Relaxed structures: Pnma PdSi(111) on F-43m ZnTe(110)

3 cells of PdSi(111) on 5 of ZnTe(110), with [1-21] along [1-11]; the film is strained by +2.6% and −4.7% in the plane and +0.9% along its normal. The learned potential PET-MAD placed the film on the substrate, for up to three pairs of terminations. DFT then relaxed up to 6 Å on each side of the interface, with the rest of the substrate held and the rest of the film rigid, and the same atoms of each slab alone.

The interface (60 Pd, 60 Si, 45 Te and 45 Zn atoms), relaxed in r2SCAN+rVV10:
210
Lattice="-8.606 6.0853 0 -4.303 -12.1707 0 0 0 44.8" pbc="T T F"
Te -6.458 -7.771 6.93
Te -10.761 -1.686 6.93
Te -6.458 -1.685 6.93
Te -2.155 -1.686 6.93
Te -6.458 4.4 6.93
Zn -8.611 -6.551 7.658
Zn -4.308 -6.551 7.658
Zn -8.611 -0.466 7.658
Zn -4.308 -0.466 7.658
Zn -8.611 5.62 7.658
Zn -6.456 -9.112 9.191
Zn -10.759 -3.026 9.191
Zn -6.456 -3.026 9.191
Zn -2.153 -3.026 9.191
Zn -6.456 3.059 9.191
Te -4.306 -10.643 9.295
Te -8.609 -4.557 9.295
Te -4.306 -4.557 9.295
Te -8.609 1.528 9.295
Te -4.306 1.528 9.295
Te -6.454 -7.624 11.399
Zn -8.605 -6.096 11.442
Zn -4.302 -6.096 11.442
Te -10.757 -1.538 11.399
Te -6.454 -1.538 11.399
Te -2.151 -1.538 11.399
Zn -8.605 -0.011 11.442
Zn -4.302 -0.011 11.442
Te -6.454 4.547 11.399
Zn -8.605 6.075 11.442
Te -4.303 -10.649 13.565
Zn -6.454 -9.128 13.565
Te -8.606 -4.564 13.565
Te -4.303 -4.564 13.565
Zn -10.757 -3.043 13.565
Zn -6.454 -3.043 13.565
Zn -2.151 -3.043 13.565
Te -8.606 1.521 13.565
Te -4.303 1.521 13.565
Zn -6.455 3.043 13.565
Te -6.454 -7.607 15.717
Zn -8.606 -6.085 15.717
Zn -4.303 -6.085 15.717
Te -10.757 -1.521 15.717
Te -6.455 -1.521 15.717
Te -2.151 -1.521 15.717
Zn -8.606 0 15.717
Zn -4.303 0 15.717
Zn 0 0 15.717
Te -6.455 4.564 15.717
Te -4.303 -10.649 17.868
Zn -6.454 -9.128 17.868
Te -8.606 -4.564 17.868
Te -4.303 -4.564 17.868
Zn -10.757 -3.043 17.868
Zn -6.454 -3.043 17.868
Zn -2.151 -3.043 17.868
Te -8.606 1.521 17.868
Te -4.303 1.521 17.868
Zn -6.455 3.043 17.868
Te -6.451 -7.612 19.984
Zn -8.616 -6.138 19.97
Zn -4.29 -6.116 20.008
Te -10.723 -1.508 19.968
Te -6.422 -1.526 20.035
Te -2.189 -1.493 19.962
Zn -8.559 0.015 20.045
Te -6.466 4.551 20.029
Zn -8.612 6.059 20.006
Zn -4.326 0.072 20.077
Zn -6.434 -9.195 22.046
Zn -2.221 -3.154 21.973
Zn -10.71 -3.146 22.005
Te -8.553 -4.649 22.115
Zn -6.398 -3.165 22.09
Te -4.31 -10.689 22.155
Te -4.296 -4.728 22.231
Te -8.573 1.576 22.185
Te -4.357 1.599 22.271
Zn -6.49 3.187 22.296
Te -10.508 -1.629 24.096
Te -2.31 -1.627 24.065
Te -6.449 -1.647 24.261
Zn -8.503 0.097 24.341
Te -6.164 -7.844 24.377
Te -10.867 -7.249 24.391
Zn -4.357 0.066 24.509
Zn -0.368 0.237 24.476
Zn -3.874 -6.018 24.583
Zn -8.762 -5.423 24.649
Pd -2.819 -3.611 25.846
Pd -4.207 2.384 25.836
Pd -10.055 -3.568 25.939
Pd -5.65 -9.948 26.062
Pd -7.108 -3.822 26.096
Pd -8.525 2.194 26.051
Si -7.207 -6.157 26.592
Si -8.568 -0.016 26.814
Si -1.296 -0.021 26.805
Si -6.351 2.758 26.782
Si -4.9 -3.271 26.913
Si -3.541 -9.387 26.992
Si -3.519 -5.462 27.048
Pd -4.983 -7.363 27.051
Pd -6.333 -1.321 27.149
Si -4.886 0.602 27.105
Pd -7.729 4.78 27.069
Si -10.652 -5.407 27.272
Pd -9.211 -7.435 27.393
Si -1.307 -2.512 27.41
Pd -3.446 -1.324 27.441
Si -7.107 -8.631 27.489
Si -8.538 -2.473 27.478
Pd -10.707 -1.317 27.484
Pd -8.504 -4.891 28.392
Pd -10.011 1.212 28.356
Pd -2.756 1.198 28.39
Pd -5.643 -5.05 28.452
Pd -7.015 0.999 28.545
Pd -4.152 -11.195 28.652
Si -5.604 -7.412 29.364
Si -7.057 -1.349 29.417
Si -8.465 4.713 29.381
Pd -3.503 -8.649 29.609
Pd -4.935 -2.563 29.59
Pd -6.36 3.511 29.596
Si -3.524 -4.572 29.682
Si -4.894 1.511 29.697
Si -9.168 -6.76 29.777
Si -10.619 -4.557 29.758
Si -3.436 -0.655 29.809
Si -10.622 -0.627 29.826
Pd -7.725 -8.746 29.948
Pd -1.998 -2.653 29.903
Pd -9.178 -2.628 29.944
Si -7.031 -3.857 30.126
Si -8.477 2.208 30.093
Si -5.59 -9.935 30.16
Pd -7 -6.204 30.9
Pd -1.259 -0.138 30.929
Pd -8.417 -0.11 30.952
Pd -11.268 -6.415 31.223
Pd -4.096 -6.415 31.223
Pd -5.531 -0.33 31.223
Si -4.042 -8.796 32.008
Si -5.476 -2.711 32.008
Si -6.911 3.374 32.008
Pd -10.491 -3.87 32.228
Pd -3.32 -3.87 32.228
Pd -4.754 2.215 32.228
Si -7.569 -8.04 32.415
Si -9.09 -5.916 32.37
Si -9.004 -1.955 32.415
Si -1.832 -1.955 32.415
Si -10.524 0.169 32.37
Si -3.353 0.169 32.37
Pd -6.17 -10.086 32.561
Pd -7.604 -4.001 32.561
Pd -9.038 2.085 32.561
Si -4.012 -11.245 32.78
Si -5.446 -5.16 32.78
Si -6.88 0.926 32.78
Pd -5.429 -7.551 33.568
Pd -6.863 -1.466 33.568
Pd -8.297 4.62 33.568
Pd -9.702 -7.738 33.815
Pd -11.136 -1.653 33.815
Pd -3.965 -1.653 33.815
Si -11.106 -4.018 34.653
Si -3.935 -4.018 34.653
Si -5.369 2.067 34.653
Pd -8.981 -5.183 34.758
Pd -10.415 0.903 34.758
Pd -3.244 0.903 34.758
Si -7.56 -7.239 35.02
Si -8.994 -1.153 35.02
Si -1.823 -1.153 35.02
Pd -4.662 -11.388 35.133
Si -6.1 -9.357 35.134
Pd -6.096 -5.303 35.133
Si -7.535 -3.272 35.134
Pd -7.531 0.782 35.133
Si -8.969 2.813 35.134
Si -11.087 -6.475 35.38
Si -3.916 -6.475 35.38
Si -5.35 -0.39 35.38
Pd -3.898 -8.839 36.091
Pd -5.333 -2.753 36.091
Pd -6.767 3.332 36.091
Pd -8.203 -9.121 36.527
Pd -9.637 -3.036 36.527
Pd -2.465 -3.036 36.527
Si -9.65 -5.299 37.27
Si -2.478 -5.299 37.27
Si -3.912 0.786 37.27
Pd -7.558 -6.581 37.398
Pd -8.992 -0.496 37.398
Pd -1.82 -0.496 37.398
Si -5.982 -8.61 37.643
Pd -11.844 -6.531 37.63
Pd -4.672 -6.531 37.63
Si -7.417 -2.525 37.643
Pd -6.106 -0.445 37.63
Si -8.851 3.56 37.643
Si -4.796 -10.701 37.671
Si -6.23 -4.616 37.671
Si -7.665 1.47 37.671
Si -9.687 -7.702 37.93
Si -11.122 -1.616 37.93
Si -3.95 -1.616 37.93

The strained slab of Pnma PdSi(111) alone (60 Pd and 60 Si atoms), relaxed in r2SCAN+rVV10:
120
Lattice="-8.606 6.0853 0 -4.303 -12.1707 0 0 0 25.6" pbc="T T F"
Pd -9.928 -3.69 6.805
Pd -2.757 -3.69 6.805
Pd -4.191 2.396 6.805
Pd -5.581 -10.026 7.082
Pd -7.015 -3.941 7.082
Pd -8.45 2.144 7.082
Si -7.105 -6.238 7.51
Si -8.54 -0.152 7.51
Si -1.368 -0.152 7.51
Si -3.442 -9.344 7.723
Si -4.876 -3.258 7.723
Si -6.31 2.827 7.723
Pd -4.907 -7.417 7.97
Si -10.66 -5.497 8.01
Si -3.488 -5.497 8.01
Pd -6.341 -1.332 7.97
Si -4.922 0.589 8.01
Pd -7.776 4.753 7.97
Pd -9.21 -7.424 8.243
Pd -10.645 -1.339 8.243
Pd -3.473 -1.339 8.243
Si -7.053 -8.614 8.263
Si -8.488 -2.528 8.263
Si -1.316 -2.528 8.263
Pd -8.506 -4.94 9.235
Pd -9.94 1.145 9.235
Pd -2.769 1.145 9.235
Pd -4.141 -11.204 9.412
Pd -5.576 -5.118 9.412
Pd -7.01 0.967 9.412
Si -5.594 -7.448 10.245
Si -7.028 -1.362 10.245
Si -8.463 4.723 10.245
Pd -3.474 -8.687 10.431
Pd -4.908 -2.602 10.431
Pd -6.342 3.483 10.431
Si -10.62 -4.603 10.543
Si -3.448 -4.603 10.543
Si -4.883 1.482 10.543
Si -9.163 -6.776 10.643
Si -10.597 -0.69 10.643
Si -3.425 -0.69 10.643
Pd -7.708 -8.76 10.745
Pd -9.143 -2.675 10.745
Pd -1.971 -2.675 10.745
Si -5.571 -9.965 10.961
Si -7.006 -3.88 10.961
Si -8.44 2.205 10.961
Pd -6.991 -6.236 11.779
Pd -8.425 -0.151 11.779
Pd -1.254 -0.151 11.779
Pd -11.261 -6.44 12.064
Pd -4.09 -6.44 12.064
Pd -5.524 -0.355 12.064
Si -4.036 -8.821 12.848
Si -5.47 -2.736 12.848
Si -6.904 3.349 12.848
Pd -10.485 -3.895 13.068
Pd -3.313 -3.895 13.068
Pd -4.748 2.19 13.068
Si -9.084 -5.941 13.211
Si -10.518 0.144 13.211
Si -3.346 0.144 13.211
Si -7.563 -8.065 13.256
Si -8.997 -1.98 13.256
Si -1.825 -1.98 13.256
Pd -6.163 -10.111 13.402
Pd -7.598 -4.026 13.402
Pd -9.032 2.06 13.402
Si -4.005 -11.27 13.62
Si -5.44 -5.184 13.62
Si -6.874 0.901 13.62
Pd -5.422 -7.576 14.409
Pd -6.857 -1.491 14.409
Pd -8.291 4.595 14.409
Pd -9.696 -7.763 14.656
Pd -11.13 -1.678 14.656
Pd -3.958 -1.678 14.656
Si -11.1 -4.043 15.493
Si -3.928 -4.043 15.493
Si -5.363 2.042 15.493
Pd -8.975 -5.208 15.598
Pd -10.409 0.878 15.598
Pd -3.237 0.878 15.598
Si -7.553 -7.264 15.861
Si -8.988 -1.178 15.861
Si -1.816 -1.178 15.861
Pd -4.655 -11.413 15.973
Si -6.094 -9.382 15.975
Pd -6.09 -5.328 15.973
Si -7.528 -3.297 15.975
Pd -7.524 0.757 15.973
Si -8.963 2.788 15.975
Si -11.081 -6.5 16.22
Si -3.909 -6.5 16.22
Si -5.344 -0.415 16.22
Pd -3.892 -8.864 16.931
Pd -5.326 -2.778 16.931
Pd -6.761 3.307 16.931
Pd -8.196 -9.146 17.368
Pd -9.631 -3.061 17.368
Pd -2.459 -3.061 17.368
Si -9.643 -5.324 18.111
Si -2.472 -5.324 18.111
Si -3.906 0.761 18.111
Pd -7.551 -6.606 18.239
Pd -8.985 -0.521 18.239
Pd -1.814 -0.521 18.239
Si -4.79 -10.726 18.511
Si -5.976 -8.635 18.484
Pd -11.837 -6.556 18.471
Pd -4.666 -6.556 18.471
Si -6.224 -4.641 18.511
Si -7.41 -2.55 18.484
Pd -6.1 -0.47 18.471
Si -7.658 1.445 18.511
Si -8.844 3.535 18.484
Si -9.681 -7.727 18.77
Si -11.115 -1.641 18.77
Si -3.944 -1.641 18.77

The interface (60 Pd, 60 Si, 45 Te and 45 Zn atoms), relaxed in r2SCAN+rVV10:
210
Lattice="-8.606 6.0853 0 -4.303 -12.1707 0 0 0 44.8" pbc="T T F"
Te -6.458 -7.771 6.721
Te -10.761 -1.686 6.721
Te -6.458 -1.685 6.721
Te -2.155 -1.686 6.721
Te -6.458 4.4 6.721
Zn -8.611 -6.551 7.449
Zn -4.308 -6.551 7.449
Zn -8.611 -0.466 7.449
Zn -4.308 -0.466 7.449
Zn -8.611 5.62 7.449
Zn -6.456 -9.112 8.982
Zn -10.759 -3.026 8.982
Zn -6.456 -3.026 8.982
Zn -2.153 -3.026 8.982
Zn -6.456 3.059 8.982
Te -4.306 -10.643 9.086
Te -8.609 -4.557 9.086
Te -4.306 -4.557 9.086
Te -8.609 1.528 9.086
Te -4.306 1.528 9.086
Te -6.454 -7.624 11.19
Zn -8.605 -6.096 11.233
Zn -4.302 -6.096 11.233
Te -10.757 -1.538 11.19
Te -6.454 -1.538 11.19
Te -2.151 -1.538 11.19
Zn -8.605 -0.011 11.233
Zn -4.302 -0.011 11.233
Te -6.454 4.547 11.19
Zn -8.605 6.075 11.233
Te -4.303 -10.649 13.356
Zn -6.454 -9.128 13.356
Te -8.606 -4.564 13.356
Te -4.303 -4.564 13.356
Zn -10.757 -3.043 13.356
Zn -6.454 -3.043 13.356
Zn -2.151 -3.043 13.356
Te -8.606 1.521 13.356
Te -4.303 1.521 13.356
Zn -6.455 3.043 13.356
Te -6.454 -7.607 15.507
Zn -8.606 -6.085 15.507
Zn -4.303 -6.085 15.507
Te -10.757 -1.521 15.507
Te -6.455 -1.521 15.507
Te -2.151 -1.521 15.507
Zn -8.606 0 15.507
Zn -4.303 0 15.507
Zn 0 0 15.507
Te -6.455 4.564 15.507
Te -4.303 -10.649 17.659
Zn -6.454 -9.128 17.659
Te -8.606 -4.564 17.659
Te -4.303 -4.564 17.659
Zn -10.757 -3.043 17.659
Zn -6.454 -3.043 17.659
Zn -2.151 -3.043 17.659
Te -8.606 1.521 17.659
Te -4.303 1.521 17.659
Zn -6.455 3.043 17.659
Te -6.439 -7.527 19.718
Zn -8.619 6.022 19.745
Te -10.749 -7.592 19.762
Zn -4.256 -6.067 19.841
Te -10.721 -1.525 19.803
Te -6.474 -1.489 19.765
Te -2.173 -1.538 19.801
Zn -4.312 0.009 19.837
Zn -8.605 -6.039 19.869
Zn -8.615 0.056 19.873
Zn -6.399 -9.122 21.74
Te -4.287 -10.649 21.815
Zn -6.444 -3.086 21.826
Zn -6.525 3.003 21.848
Zn -10.683 -3.176 21.858
Te -4.309 1.633 21.921
Te -4.304 -4.565 22.015
Zn -2.178 -3.038 21.97
Te -8.526 -4.644 22.128
Te -8.654 1.499 22.113
Te -10.768 -7.443 23.838
Te -6.358 -1.414 23.831
Te -10.859 -1.491 23.88
Te -2.197 -1.26 23.92
Te -6.341 -7.88 23.993
Zn -4.275 -11.861 24.132
Zn -4.356 0.388 24.248
Zn -4.506 -5.94 24.288
Zn -8.416 -6.239 24.382
Zn -8.55 -0.002 24.403
Pd -4.223 -8.563 25.793
Pd -5.552 -2.583 26.047
Pd -7.009 3.489 26.056
Si -5.665 -4.908 26.341
Si -3.22 -1.991 26.264
Si -4.338 -10.954 26.384
Si -7.166 1.169 26.362
Si -10.526 -1.966 26.497
Si -3.648 2.029 26.64
Si -9.11 -8.059 26.783
Si -9.352 -4.004 26.834
Pd -4.957 0.044 26.798
Pd -10.688 -6.053 26.855
Pd -3.506 -6.071 26.873
Pd -7.851 -6.025 26.919
Si -2.188 -4.029 26.891
Pd -9.251 0.013 26.983
Pd -2.124 -0.009 27.1
Si -5.745 -7.299 27.193
Si -7.161 -1.264 27.215
Si -8.609 4.861 27.241
Pd -5.827 -9.633 27.982
Pd -7.245 -3.592 28.076
Pd -8.625 2.493 28.079
Pd -11.537 -3.766 28.195
Pd -4.347 -3.804 28.286
Pd -5.709 2.28 28.344
Si -11.43 -6.079 29.098
Si -4.25 -6.104 29.125
Si -5.679 -0.056 29.101
Pd -9.297 -7.323 29.287
Pd -10.735 -1.259 29.3
Pd -3.566 -1.256 29.347
Si -7.865 -9.377 29.378
Si -9.352 -3.293 29.382
Si -2.163 -3.284 29.38
Si -7.81 -5.439 29.516
Si -9.246 0.64 29.501
Si -2.076 0.651 29.479
Pd -6.371 -7.474 29.678
Pd -7.822 -1.386 29.674
Pd -0.633 -1.381 29.691
Si -4.25 -8.646 29.815
Si -5.684 -2.564 29.829
Si -7.111 3.524 29.844
Pd -4.22 -10.985 30.649
Pd -7.089 1.164 30.648
Pd -5.657 -4.912 30.662
Pd -9.904 -5.116 30.949
Pd -2.726 -5.11 30.96
Pd -4.169 0.982 30.958
Si -9.891 -7.495 31.718
Si -2.72 -7.495 31.718
Si -4.154 -1.41 31.718
Pd -7.734 -8.654 31.938
Pd -9.169 -2.569 31.938
Pd -1.997 -2.569 31.938
Si -6.333 -10.701 32.081
Si -6.246 -6.739 32.126
Si -7.768 -4.615 32.081
Si -7.681 -0.654 32.126
Si -0.509 -0.654 32.126
Si -9.202 1.47 32.081
Pd -4.847 -8.785 32.272
Pd -6.281 -2.7 32.272
Pd -7.716 3.386 32.272
Si -11.295 -3.859 32.49
Si -4.124 -3.859 32.49
Si -5.558 2.227 32.49
Pd -11.273 -6.246 33.273
Pd -4.101 -6.246 33.273
Pd -5.535 -0.161 33.273
Pd -8.363 -6.439 33.541
Pd -9.797 -0.354 33.541
Pd -2.625 -0.354 33.541
Si -8.357 -8.812 34.334
Si -9.791 -2.727 34.334
Si -2.62 -2.727 34.334
Pd -6.221 -9.979 34.51
Pd -7.656 -3.893 34.51
Pd -9.09 2.192 34.51
Si -6.214 -5.907 34.701
Si -7.649 0.178 34.701
Si -0.477 0.178 34.701
Si -4.757 -8.069 34.814
Si -6.191 -1.983 34.814
Si -7.626 4.102 34.814
Pd -11.93 -4.002 34.869
Pd -4.758 -4.002 34.869
Pd -6.192 2.083 34.869
Si -9.756 -5.179 35.091
Si -2.585 -5.179 35.091
Si -4.019 0.906 35.091
Pd -9.756 -7.522 35.776
Pd -11.19 -1.437 35.776
Pd -4.019 -1.437 35.776
Pd -6.861 -7.758 36.105
Pd -8.295 -1.673 36.105
Pd -1.124 -1.673 36.105
Si -6.869 -10.098 37.016
Si -8.303 -4.013 37.016
Si -9.737 2.072 37.016
Pd -4.787 -11.352 37.134
Pd -6.221 -5.267 37.134
Pd -7.656 0.818 37.134
Si -4.682 -7.291 37.31
Pd -10.501 -5.28 37.338
Pd -3.329 -5.28 37.338
Si -6.117 -1.206 37.31
Pd -4.763 0.806 37.338
Si -7.551 4.88 37.31
Si -3.5 -9.37 37.498
Si -4.935 -3.284 37.498
Si -6.369 2.801 37.498
Si -8.345 -6.434 37.715
Si -9.779 -0.349 37.715
Si -2.608 -0.349 37.715
Pd -8.491 -8.743 38.137
Pd -9.925 -2.657 38.137
Pd -2.754 -2.657 38.137

The strained slab of Pnma PdSi(111) alone (60 Pd and 60 Si atoms), relaxed in r2SCAN+rVV10:
120
Lattice="-8.606 6.0853 0 -4.303 -12.1707 0 0 0 25.6" pbc="T T F"
Pd -4.109 -8.698 6.746
Pd -5.543 -2.613 6.746
Pd -6.978 3.472 6.746
Si -4.25 -11.001 7.145
Si -5.685 -4.916 7.145
Si -7.119 1.17 7.145
Si -9.095 -8.026 7.294
Si -10.53 -1.941 7.294
Si -3.358 -1.941 7.294
Pd -10.682 -6.083 7.57
Pd -3.51 -6.083 7.57
Si -9.369 -4.03 7.559
Si -2.197 -4.03 7.559
Pd -4.944 0.003 7.57
Si -3.632 2.055 7.559
Pd -7.813 -6.068 7.745
Pd -9.247 0.017 7.745
Pd -2.076 0.017 7.745
Si -5.72 -7.332 7.807
Si -7.155 -1.247 7.807
Si -8.589 4.838 7.807
Pd -5.785 -9.659 8.765
Pd -7.219 -3.574 8.765
Pd -8.653 2.512 8.765
Pd -11.452 -3.842 9.079
Pd -4.281 -3.842 9.079
Pd -5.715 2.244 9.079
Si -11.449 -6.152 9.806
Si -4.277 -6.152 9.806
Si -5.711 -0.067 9.806
Pd -9.303 -7.356 10.003
Pd -10.737 -1.271 10.003
Pd -3.565 -1.271 10.003
Si -7.859 -9.363 10.1
Si -9.294 -3.278 10.1
Si -2.122 -3.278 10.1
Si -7.828 -5.445 10.181
Si -9.262 0.641 10.181
Si -2.09 0.641 10.181
Pd -6.38 -7.445 10.353
Pd -7.814 -1.36 10.353
Pd -0.642 -1.36 10.353
Si -4.253 -8.641 10.541
Si -5.687 -2.556 10.541
Si -7.121 3.529 10.541
Pd -4.241 -11.001 11.364
Pd -5.675 -4.915 11.364
Pd -7.11 1.17 11.364
Pd -9.916 -5.112 11.642
Pd -2.744 -5.112 11.642
Pd -4.178 0.973 11.642
Si -9.905 -7.494 12.414
Si -2.734 -7.494 12.414
Si -4.168 -1.409 12.414
Pd -7.749 -8.653 12.634
Pd -9.183 -2.568 12.634
Pd -2.011 -2.568 12.634
Si -6.347 -10.699 12.777
Si -6.261 -6.738 12.822
Si -7.782 -4.614 12.777
Si -7.695 -0.653 12.822
Si -0.523 -0.653 12.822
Si -9.216 1.471 12.777
Pd -4.861 -8.784 12.967
Pd -6.296 -2.698 12.967
Pd -7.73 3.387 12.967
Si -11.309 -3.857 13.186
Si -4.138 -3.857 13.186
Si -5.572 2.228 13.186
Pd -11.287 -6.245 13.969
Pd -4.115 -6.245 13.969
Pd -5.55 -0.159 13.969
Pd -8.377 -6.438 14.237
Pd -9.811 -0.352 14.237
Pd -2.639 -0.352 14.237
Si -8.371 -8.811 15.03
Si -9.805 -2.726 15.03
Si -2.634 -2.726 15.03
Pd -6.235 -9.978 15.206
Pd -7.67 -3.892 15.206
Pd -9.104 2.193 15.206
Si -6.228 -5.906 15.397
Si -7.663 0.179 15.397
Si -0.491 0.179 15.397
Si -4.771 -8.067 15.51
Si -6.205 -1.982 15.51
Si -7.64 4.103 15.51
Pd -11.944 -4.001 15.565
Pd -4.772 -4.001 15.565
Pd -6.206 2.084 15.565
Si -9.77 -5.178 15.787
Si -2.599 -5.178 15.787
Si -4.033 0.907 15.787
Pd -9.77 -7.521 16.472
Pd -11.204 -1.436 16.472
Pd -4.033 -1.436 16.472
Pd -6.875 -7.757 16.801
Pd -8.309 -1.671 16.801
Pd -1.138 -1.671 16.801
Si -6.883 -10.097 17.712
Si -8.317 -4.012 17.712
Si -9.751 2.074 17.712
Pd -4.801 -11.351 17.83
Pd -6.236 -5.266 17.83
Pd -7.67 0.82 17.83
Si -4.696 -7.29 18.006
Pd -10.515 -5.278 18.034
Pd -3.343 -5.278 18.034
Si -6.131 -1.205 18.006
Pd -4.777 0.807 18.034
Si -7.565 4.881 18.006
Si -3.515 -9.368 18.194
Si -4.949 -3.283 18.194
Si -6.383 2.802 18.194
Si -8.359 -6.433 18.411
Si -9.794 -0.348 18.411
Si -2.622 -0.348 18.411
Pd -8.505 -8.741 18.833
Pd -9.94 -2.656 18.833
Pd -2.768 -2.656 18.833

The interface (60 Pd, 60 Si, 45 Te and 45 Zn atoms), relaxed in r2SCAN+rVV10:
210
Lattice="-8.606 6.0853 0 -4.303 -12.1707 0 0 0 44.8" pbc="T T F"
Te -6.458 -7.771 6.737
Te -10.761 -1.686 6.737
Te -6.458 -1.685 6.737
Te -2.155 -1.686 6.737
Te -6.458 4.4 6.737
Zn -8.611 -6.551 7.466
Zn -4.308 -6.551 7.466
Zn -8.611 -0.466 7.466
Zn -4.308 -0.466 7.466
Zn -8.611 5.62 7.466
Zn -6.456 -9.112 8.998
Zn -10.759 -3.026 8.998
Zn -6.456 -3.026 8.998
Zn -2.153 -3.026 8.998
Zn -6.456 3.059 8.998
Te -4.306 -10.643 9.103
Te -8.609 -4.557 9.103
Te -4.306 -4.557 9.103
Te -8.609 1.528 9.103
Te -4.306 1.528 9.103
Te -6.454 -7.624 11.206
Zn -8.605 -6.096 11.25
Zn -4.302 -6.096 11.25
Te -10.757 -1.538 11.206
Te -6.454 -1.538 11.206
Te -2.151 -1.538 11.206
Zn -8.605 -0.011 11.25
Zn -4.302 -0.011 11.25
Te -6.454 4.547 11.206
Zn -8.605 6.075 11.25
Te -4.303 -10.649 13.373
Zn -6.454 -9.128 13.373
Te -8.606 -4.564 13.373
Te -4.303 -4.564 13.373
Zn -10.757 -3.043 13.373
Zn -6.454 -3.043 13.373
Zn -2.151 -3.043 13.373
Te -8.606 1.521 13.373
Te -4.303 1.521 13.373
Zn -6.455 3.043 13.373
Te -6.454 -7.607 15.524
Zn -8.606 -6.085 15.524
Zn -4.303 -6.085 15.524
Te -10.757 -1.521 15.524
Te -6.455 -1.521 15.524
Te -2.151 -1.521 15.524
Zn -8.606 0 15.524
Zn -4.303 0 15.524
Zn 0 0 15.524
Te -6.455 4.564 15.524
Te -4.303 -10.649 17.676
Zn -6.454 -9.128 17.676
Te -8.606 -4.564 17.676
Te -4.303 -4.564 17.676
Zn -10.757 -3.043 17.676
Zn -6.454 -3.043 17.676
Zn -2.151 -3.043 17.676
Te -8.606 1.521 17.676
Te -4.303 1.521 17.676
Zn -6.455 3.043 17.676
Te -6.47 -7.585 19.777
Te -10.776 -7.536 19.762
Zn -4.264 -6.162 19.797
Te -10.728 -1.604 19.838
Te -6.463 -1.553 19.838
Te -2.189 -1.463 19.774
Zn -8.617 -0.049 19.787
Zn -0.029 0.02 19.823
Zn -8.609 -6.031 19.88
Zn -4.352 0.06 19.89
Zn -6.558 -3.325 21.801
Zn -2.18 -3.107 21.803
Zn -6.393 -9.104 21.892
Te -4.285 -4.613 21.916
Zn -10.596 -3.255 21.927
Te -8.617 1.531 21.884
Zn -6.584 3.139 21.873
Te -4.294 -10.644 21.969
Te -4.382 1.718 21.995
Te -8.595 -4.891 22.241
Te -2.513 -1.374 23.729
Te -6.495 -1.649 23.829
Te -10.596 -1.398 23.805
Te -5.951 -7.568 24.012
Zn -8.455 0.128 24.103
Zn -4.682 0.272 24.146
Te -7.003 4.506 24.118
Zn -0.413 0.134 24.168
Zn -4.043 -5.665 24.339
Zn -7.928 -6.23 25.186
Si -5.142 -8.816 26.226
Si -6.507 -2.681 26.187
Si -2.851 -1.943 26.242
Si -7.863 3.315 26.246
Si -10.163 -1.891 26.347
Si -10.162 -5.904 26.38
Pd -4.287 -3.969 26.443
Si -7.946 0.801 26.365
Si -5.032 -11.323 26.453
Si -2.732 -5.845 26.52
Pd -11.509 -3.914 26.451
Si -4.076 0.144 26.507
Pd -5.712 1.98 26.512
Si -8.72 -8.103 26.555
Pd -8.597 -3.98 26.669
Pd -7.154 -10.043 26.838
Si -6.393 -5.162 26.801
Pd -1.389 -3.907 26.757
Pd -8.037 -1.371 27.592
Pd -0.796 -1.364 27.648
Pd -6.549 -7.469 27.74
Pd -3.648 -7.726 27.944
Pd -5.069 -1.659 27.93
Pd -6.477 4.423 27.965
Si -3.617 -10.112 28.711
Si -5.038 -3.991 28.764
Si -6.484 2.044 28.761
Pd -10.068 -5.18 28.985
Pd -2.919 -5.178 28.96
Pd -4.362 0.861 28.979
Si -8.637 -7.186 29.066
Si -8.606 -3.248 29.089
Si -1.437 -3.242 29.129
Si -10.08 -1.126 29.072
Si -2.882 -1.124 29.067
Si -7.177 -9.36 29.173
Pd -8.622 0.836 29.218
Pd -7.184 -5.239 29.259
Pd -1.432 0.827 29.255
Si -6.533 -0.443 29.417
Si -12.234 -6.489 29.456
Si -5.051 -6.491 29.479
Pd -4.995 -8.863 30.301
Pd -6.441 -2.764 30.321
Pd -7.878 3.316 30.298
Pd -10.696 -2.964 30.596
Pd -3.522 -2.973 30.6
Pd -4.971 3.122 30.569
Si -10.678 -5.361 31.362
Si -3.506 -5.361 31.362
Si -4.94 0.725 31.362
Pd -8.521 -6.52 31.582
Pd -9.955 -0.434 31.582
Pd -2.784 -0.434 31.582
Si -7.12 -8.566 31.725
Si -8.554 -2.48 31.725
Si -1.382 -2.48 31.725
Si -5.599 -10.69 31.77
Si -7.033 -4.605 31.77
Si -8.467 1.481 31.77
Pd -5.634 -6.65 31.915
Pd -7.068 -0.565 31.915
Pd -8.502 5.521 31.915
Si -3.476 -7.809 32.134
Si -4.91 -1.724 32.134
Si -6.344 4.361 32.134
Pd -12.026 -4.107 32.919
Pd -4.854 -4.107 32.919
Pd -6.288 1.978 32.919
Pd -9.14 -4.316 33.205
Pd -1.968 -4.316 33.205
Pd -3.402 1.77 33.205
Si -9.114 -6.685 33.992
Si -10.549 -0.6 33.992
Si -3.377 -0.6 33.992
Pd -6.968 -7.864 34.215
Pd -8.403 -1.778 34.215
Pd -1.231 -1.778 34.215
Si -5.523 -9.865 34.299
Si -6.957 -3.78 34.299
Si -8.391 2.305 34.299
Si -12.669 -5.938 34.434
Si -5.498 -5.938 34.434
Si -6.932 0.147 34.434
Pd -4.06 -7.946 34.516
Pd -5.494 -1.861 34.516
Pd -6.928 4.224 34.516
Si -10.527 -3.065 34.725
Si -3.355 -3.065 34.725
Si -4.79 3.02 34.725
Pd -10.523 -5.422 35.519
Pd -3.351 -5.422 35.519
Pd -4.785 0.663 35.519
Pd -7.647 -5.597 35.703
Pd -9.081 0.488 35.703
Pd -1.91 0.488 35.703
Pd -5.493 -9.189 36.691
Si -7.621 -7.989 36.697
Pd -6.928 -3.104 36.691
Si -9.056 -1.904 36.697
Si -1.884 -1.904 36.697
Pd -8.362 2.981 36.691
Si -4.037 -11.119 36.885
Si -5.471 -5.034 36.885
Si -6.905 1.051 36.885
Pd -11.209 -3.135 36.997
Pd -4.038 -3.135 36.997
Pd -5.472 2.95 36.997
Si -4.078 -7.26 37.152
Si -5.512 -1.174 37.152
Si -6.946 4.911 37.152
Si -9.022 -4.317 37.394
Si -1.85 -4.317 37.394
Si -3.284 1.769 37.394
Pd -9.129 -6.598 37.898
Pd -10.563 -0.513 37.898
Pd -3.392 -0.513 37.898
Pd -6.172 -6.808 38.152
Pd -7.607 -0.722 38.152
Pd -0.435 -0.722 38.152
